Relaxed structures: SrMg4Ge3

One point defect at a time was put into SrMg4Ge3: Mg vacancy; Ge vacancy (8-fold site); Ge vacancy (5-fold site). The perfect cell has 32 atoms. Its lattice was held, and the atoms relaxed.

A neutral Mg vacancy in SrMg4Ge3 (P4/mmm), 32-atom cell, relaxed in r2SCAN:
{"group": "Imm2", "cell": {"a": 9.077, "b": 9.077, "c": 17.55}, "sites": [["Ge", "4c", 0.2458, 0.5, 0.0019], ["Ge", "4c", 0.2488, 0.5, 0.4989], ["Ge", "4d", 0, 0.246, 0.3202], ["Ge", "4d", 0, 0.2485, 0.6783], ["Ge", "4d", 0, 0.2512, 0.8226], ["Ge", "4d", 0, 0.2514, 0.1792], ["Mg", "2a", 0, 0, 0.0904], ["Mg", "2a", 0, 0, 0.5806], ["Mg", "2a", 0, 0, 0.9095], ["Mg", "2b", 0, 0.5, 0.0894], ["Mg", "2b", 0, 0.5, 0.4064], ["Mg", "2b", 0, 0.5, 0.5913], ["Mg", "2b", 0, 0.5, 0.9122], ["Mg", "8e", 0.2407, 0.2412, 0.4105], ["Mg", "8e", 0.2491, 0.2512, 0.0902], ["Sr", "4c", 0.2456, 0, 0.2537], ["Sr", "4c", 0.2483, 0, 0.7493]]}

A neutral Mg vacancy in SrMg4Ge3 (P4/mmm), 32-atom cell, relaxed in PBEsol:
{"group": "Imm2", "cell": {"a": 9.041, "b": 9.041, "c": 17.509}, "sites": [["Ge", "4c", 0.2472, 0.5, 0.0014], ["Ge", "4c", 0.2487, 0.5, 0.4988], ["Ge", "4d", 0, 0.2412, 0.3207], ["Ge", "4d", 0, 0.2478, 0.6787], ["Ge", "4d", 0, 0.2511, 0.8221], ["Ge", "4d", 0, 0.2517, 0.18], ["Mg", "2a", 0, 0, 0.0908], ["Mg", "2a", 0, 0, 0.5815], ["Mg", "2a", 0, 0, 0.9094], ["Mg", "2b", 0, 0.5, 0.0894], ["Mg", "2b", 0, 0.5, 0.4054], ["Mg", "2b", 0, 0.5, 0.5911], ["Mg", "2b", 0, 0.5, 0.9121], ["Mg", "8e", 0.2415, 0.2421, 0.4103], ["Mg", "8e", 0.2487, 0.251, 0.0903], ["Sr", "4c", 0.2464, 0, 0.2534], ["Sr", "4c", 0.2491, 0, 0.7492]]}

A neutral Ge vacancy (8-fold site) in SrMg4Ge3 (P4/mmm), 32-atom cell, relaxed in r2SCAN:
{"group": "I4/mmm", "cell": {"a": 9.077, "c": 17.55}, "sites": [["Ge", "2b", 0, 0, 0.5], ["Ge", "4c", 0, 0.5, 0], ["Ge", "16m", 0.2497, 0.2497, 0.177], ["Mg", "16n", 0, 0.2457, 0.0896], ["Mg", "16n", 0, 0.2509, 0.4098], ["Sr", "4d", 0, 0.5, 0.25], ["Sr", "4e", 0, 0, 0.2492]]}

A neutral Ge vacancy (8-fold site) in SrMg4Ge3 (P4/mmm), 32-atom cell, relaxed in PBEsol:
{"group": "I4/mmm", "cell": {"a": 9.041, "c": 17.509}, "sites": [["Ge", "2b", 0, 0, 0.5], ["Ge", "4c", 0, 0.5, 0], ["Ge", "16m", 0.2496, 0.2496, 0.1778], ["Mg", "16n", 0, 0.2443, 0.0889], ["Mg", "16n", 0, 0.251, 0.4099], ["Sr", "4d", 0, 0.5, 0.25], ["Sr", "4e", 0, 0, 0.2491]]}

A neutral Ge vacancy (5-fold site) in SrMg4Ge3 (P4/mmm), 32-atom cell, relaxed in r2SCAN:
{"group": "I4mm", "cell": {"a": 9.077, "c": 17.55}, "sites": [["Ge", "2a", 0, 0, 0.1863], ["Ge", "2a", 0, 0, 0.6766], ["Ge", "2a", 0, 0, 0.8227], ["Ge", "4b", 0, 0.5, 0.1762], ["Ge", "4b", 0, 0.5, 0.3212], ["Ge", "8c", 0.25, 0.25, 0.4995], ["Mg", "8d", 0, 0.2414, 0.092], ["Mg", "8d", 0, 0.2439, 0.4113], ["Mg", "8d", 0, 0.2512, 0.909], ["Mg", "8d", 0, 0.2519, 0.59], ["Sr", "8c", 0.2472, 0.2472, 0.7477]]}

A neutral Ge vacancy (5-fold site) in SrMg4Ge3 (P4/mmm), 32-atom cell, relaxed in PBEsol:
{"group": "I4mm", "cell": {"a": 9.041, "c": 17.509}, "sites": [["Ge", "2a", 0, 0, 0.1931], ["Ge", "2a", 0, 0, 0.6768], ["Ge", "2a", 0, 0, 0.8221], ["Ge", "4b", 0, 0.5, 0.1768], ["Ge", "4b", 0, 0.5, 0.3204], ["Ge", "8c", 0.2498, 0.2498, 0.9994], ["Mg", "8d", 0, 0.2406, 0.0934], ["Mg", "8d", 0, 0.2427, 0.409], ["Mg", "8d", 0, 0.2515, 0.9095], ["Mg", "8d", 0, 0.2523, 0.589], ["Sr", "8c", 0.2454, 0.2454, 0.7476]]}
